Relaxed surfaces of PdPbSn (Cmce)

Miller indices refer to the conventional cell with roughly a = 12.6 Å, b = 6.7 Å, c = 6.7 Å. A slab's termination, or an adsorbate's site, needn't be the most stable one. Unless it was free, the lattice is the bulk crystal's, which may come from another functional.

A (100) slab (8 Pb, 8 Pd and 8 Sn atoms), relaxed in r2SCAN with the first 12 atoms held:
24
Lattice="6.6798 0 0 0 6.6855 0 0 0 25.3242" pbc="T T F"
Pd 3.34 0 10.288
Pd 0 3.343 10.288
Pb 5.588 1.106 11.871
Pb 2.248 2.237 11.871
Pb 4.432 4.449 11.871
Pb 1.092 5.579 11.871
Pd 3.34 0 13.454
Pd 0 3.343 13.454
Sn 1.633 1.671 14.992
Sn 4.973 1.671 14.992
Sn 1.707 5.014 14.992
Sn 5.046 5.014 14.992
Pd 0 0 7.592
Pd 3.34 3.343 7.592
Sn 1.662 1.665 8.743
Sn 5.002 1.678 8.743
Sn 1.678 5.008 8.743
Sn 5.018 5.021 8.743
Pd 0 0 16.395
Pd 3.34 3.343 16.395
Pb 2.036 1.308 18.139
Pb 5.376 2.034 18.139
Pb 1.304 4.651 18.139
Pb 4.644 5.377 18.139

A (111) slab (24 Pb, 24 Pd and 24 Sn atoms), relaxed in r2SCAN:
72
Lattice="9.7382 0 0 4.0232 12.957 0 0 0 27.6956" pbc="T T F"
Pb 7.75 1.633 7.355
Pb 8.794 11.941 7.353
Pb 9.564 4.136 8.257
Pb 6.279 10.256 8.288
Sn 3.541 3.028 8.413
Sn 10.484 9.591 8.454
Sn 4.246 12.736 8.521
Sn 7.168 6.232 8.633
Pd 2.85 0.309 9.136
Pd 6.54 3.606 9.098
Pd 3.503 10.129 9.148
Pd 9.774 6.92 9.197
Pb 2.8 7.411 9.511
Pb 5.502 1.08 9.926
Pd 5.575 7.967 9.994
Pd 2.053 4.674 10.088
Pd 8.4 1.421 10.173
Pd 8.897 11.209 10.185
Sn 4.8 5.157 10.516
Sn 1.299 2.063 10.56
Sn 8.197 8.621 10.585
Sn 11.63 11.709 10.6
Pb 7.502 3.618 11.718
Pb 9.669 5.729 11.691
Pb 4.571 10.095 11.725
Pb 6.756 12.189 11.722
Sn 6.003 7.353 12.696
Pb 11.71 8.199 12.713
Sn 8.905 0.857 12.825
Sn 2.581 4.167 12.795
Sn 9.463 10.639 12.849
Pb 4.816 1.759 12.943
Pd 1.859 1.476 13.248
Pd 5.283 4.699 13.245
Pd 8.745 7.951 13.236
Pd 12.15 11.184 13.297
Pd 10.721 5.813 14.448
Pd 4.453 9.062 14.399
Pd 7.297 2.59 14.45
Pd 7.859 12.295 14.459
Pb 7.764 5.53 14.752
Sn 7.14 9.607 14.847
Sn 9.999 3.122 14.901
Sn 3.675 6.432 14.87
Pb 4.893 12.048 14.983
Sn 10.601 12.893 15
Pb 2.911 1.56 16.005
Pb 5.078 3.671 15.977
Pb 9.847 8.057 15.973
Pb 12.032 10.151 15.971
Sn 11.281 5.226 17.135
Sn 4.973 8.537 17.096
Sn 8.406 11.625 17.111
Sn 7.78 2.132 17.18
Pd 4.18 5.868 17.522
Pd 7.706 9.037 17.51
Pd 10.527 2.615 17.608
Pd 11.029 12.279 17.701
Pb 7.078 6.21 17.77
Pb 4.065 12.835 18.185
Pd 2.806 0.369 18.498
Pd 3.362 10.117 18.547
Pd 6.04 3.683 18.598
Pd 9.73 6.98 18.56
Sn 5.412 1.057 19.063
Sn 2.619 7.51 19.174
Sn 6.119 10.655 19.242
Sn 9.039 4.261 19.282
Pb 3.016 3.154 19.438
Pb 10.324 9.99 19.407
Pb 4.83 5.656 20.341
Pb 7.809 8.306 20.343

A (311) slab (16 Pb, 16 Pd and 16 Sn atoms), relaxed in r2SCAN:
48
Lattice="9.4507 0 0 -2.3687 9.4457 0 0 0 25.8451" pbc="T T F"
Pb 0.025 2.127 6.953
Sn 2.391 6.063 7.517
Sn 7.066 6.076 7.651
Pb 2.992 0.576 8.078
Pb 6.475 0.59 8.097
Pd 7.177 3.401 8.147
Pd 2.318 3.37 8.186
Pd 4.75 7.178 8.725
Pd -0.058 7.205 8.762
Sn 4.729 4.315 8.923
Pb 7.086 8.988 8.99
Sn 0.044 4.489 9.051
Pb 2.363 7.787 10.185
Sn 2.398 2.52 10.715
Sn 7.087 2.593 10.672
Pd 0.025 9.252 11.032
Pd 4.727 9.292 10.98
Pb 5.533 6.441 11.311
Pb -0.848 6.499 11.42
Pd 0.024 3.669 11.707
Pd 4.731 3.69 11.731
Sn 0.004 0.805 12.093
Sn 4.758 0.875 12.179
Pb 2.374 5.386 12.291
Pb 7.085 4.03 13.554
Sn 4.701 8.541 13.666
Sn 0.004 8.611 13.752
Pd -0.016 5.747 14.138
Pd 4.728 5.726 14.114
Pb 0.856 2.917 14.425
Pb 3.926 2.975 14.534
Pd -0.017 0.164 14.813
Pd 4.732 0.124 14.865
Sn 7.061 6.896 15.131
Sn 2.371 6.823 15.173
Pb 7.096 1.628 15.66
Sn -0.036 4.926 16.795
Pb 2.373 0.428 16.855
Sn 4.73 5.101 16.922
Pd 0.066 2.211 17.083
Pd 4.709 2.238 17.12
Pd 2.282 6.015 17.698
Pd 7.14 6.045 17.659
Pb 2.984 8.826 17.749
Pb 6.467 8.84 17.767
Sn 2.393 3.339 18.194
Sn 7.067 3.353 18.328
Pb -0.017 7.289 18.892

A (201) slab (12 Pb, 12 Pd and 12 Sn atoms), relaxed in r2SCAN:
36
Lattice="6.6798 0 0 -3.3399 9.1475 0 0 0 26.5994" pbc="T T F"
Pb 1.372 8.408 7.262
Sn 1.631 4.109 7.573
Pb -1.884 8.925 7.604
Sn 5.022 4.168 7.653
Pd 3.448 1.924 7.893
Pd 3.291 6.327 7.851
Pb 5.837 1.47 9.331
Sn -1.639 6.52 9.881
Sn 1.611 6.481 9.903
Pd -0.016 8.73 9.924
Pd 0.009 4.227 9.976
Pb 2.227 2.296 10.269
Pb 4.438 3.855 11.785
Pd 3.329 6.61 12.095
Sn 1.646 8.905 12.125
Pd -0.028 1.975 12.184
Sn -1.69 8.883 12.182
Pb 1.123 4.721 12.595
Pb -1.123 6.301 14.004
Sn 1.69 2.139 14.417
Pd 0.028 9.047 14.415
Sn 5.034 2.117 14.474
Pd 3.351 4.412 14.504
Pb 2.241 7.166 14.815
Pb -2.227 8.725 16.33
Pd -0.009 6.795 16.624
Pd 0.016 2.291 16.676
Sn -1.611 4.54 16.696
Sn 1.639 4.501 16.719
Pb 4.183 0.404 17.268
Pd 3.389 4.694 18.749
Pd 3.232 9.097 18.707
Sn 1.658 6.853 18.946
Pb 1.884 2.096 18.996
Sn -1.631 6.913 19.026
Pb 5.308 2.614 19.338

A (401) slab (16 Pb, 16 Pd and 16 Sn atoms), relaxed in r2SCAN:
48
Lattice="6.6798 0 0 -3.3399 14.7569 0 0 0 25.6945" pbc="T T F"
Pd 3.358 14.07 7.669
Pb 5.223 4.565 7.799
Pb 1.963 5.123 7.972
Sn 1.555 12.142 8.002
Sn -1.475 12.233 8.049
Pd 3.374 2.684 8.924
Pb 4.473 7.532 8.924
Pd 3.442 10.295 8.877
Sn 4.985 0.526 9.245
Sn 1.745 0.557 9.243
Pb 1.325 8.296 9.17
Pd -0.017 5.786 10.086
Pd 0.068 13.119 10.233
Pb -0.865 10.261 10.5
Sn 1.592 3.635 10.731
Sn 5.064 3.616 10.788
Pb 2.267 11.446 11.088
Pd 0.009 1.399 11.37
Pd 3.357 8.774 11.508
Pb -2.209 13.489 11.856
Sn 4.996 6.644 12.098
Sn 1.676 6.71 12.053
Pb 1.146 14.565 12.398
Pd 3.309 4.487 12.717
Pd 0.031 11.819 12.978
Pb 2.194 1.741 13.296
Sn 1.664 9.595 13.641
Sn -1.656 9.662 13.597
Pb 5.548 2.817 13.839
Pd -0.017 7.532 14.186
Pd -0.009 0.15 14.324
Pb 1.073 4.86 14.606
Sn -1.724 12.69 14.906
Sn 1.748 12.67 14.964
Pb 4.205 6.045 15.194
Pd 3.272 3.186 15.461
Pd 3.357 10.52 15.608
Sn 1.695 1.023 16.449
Sn 4.935 0.992 16.452
Pb 2.015 8.01 16.525
Pd -0.102 6.011 16.817
Pb -1.133 8.774 16.771
Pd -0.034 13.622 16.77
Sn 4.815 4.073 17.645
Sn 1.785 4.164 17.693
Pb 1.377 11.183 17.723
Pb -1.883 11.741 17.895
Pd -0.018 2.235 18.025

A (100) slab (16 Pb, 16 Pd and 16 Sn atoms), relaxed in r2SCAN:
48
Lattice="6.6798 0 0 0 13.371 0 0 0 26.907" pbc="T T F"
Pb 5.039 1.797 7.241
Pb 1.641 4.889 7.241
Pb 1.748 1.666 7.264
Pb 4.932 5.02 7.264
Pd 0.004 0.226 9.002
Pd 6.676 6.46 9.002
Pd 3.34 3.343 9.081
Pd 3.34 10.028 9.213
Sn 1.636 8.262 10.184
Sn 5.042 8.283 10.19
Sn 1.638 11.773 10.19
Sn 5.044 11.795 10.184
Sn 1.69 1.698 10.477
Sn 4.976 1.707 10.458
Sn 1.704 4.978 10.458
Sn 4.99 4.988 10.477
Pd 0 10.028 11.778
Pd 3.343 0.012 11.904
Pd 0 3.343 11.948
Pd 3.336 6.673 11.904
Pb 5.58 7.799 13.343
Pb 2.222 8.922 13.277
Pb 4.457 11.134 13.277
Pb 1.1 12.257 13.343
Pb 5.58 1.114 13.564
Pb 2.222 2.237 13.63
Pb 4.457 4.449 13.63
Pb 1.1 5.572 13.564
Pd 3.343 6.698 15.003
Pd 0 10.028 14.959
Pd 3.336 13.359 15.003
Pd 0 3.343 15.129
Sn 1.69 8.383 16.43
Sn 4.976 8.393 16.449
Sn 1.704 11.664 16.449
Sn 4.99 11.673 16.43
Sn 1.636 1.576 16.723
Sn 5.042 1.598 16.717
Sn 1.638 5.088 16.717
Sn 5.044 5.109 16.723
Pd 3.34 3.343 17.694
Pd 3.34 10.028 17.826
Pd 0.004 6.911 17.905
Pd 6.676 13.145 17.905
Pb 1.748 8.351 19.643
Pb 4.932 11.705 19.643
Pb 5.039 8.482 19.667
Pb 1.641 11.574 19.667
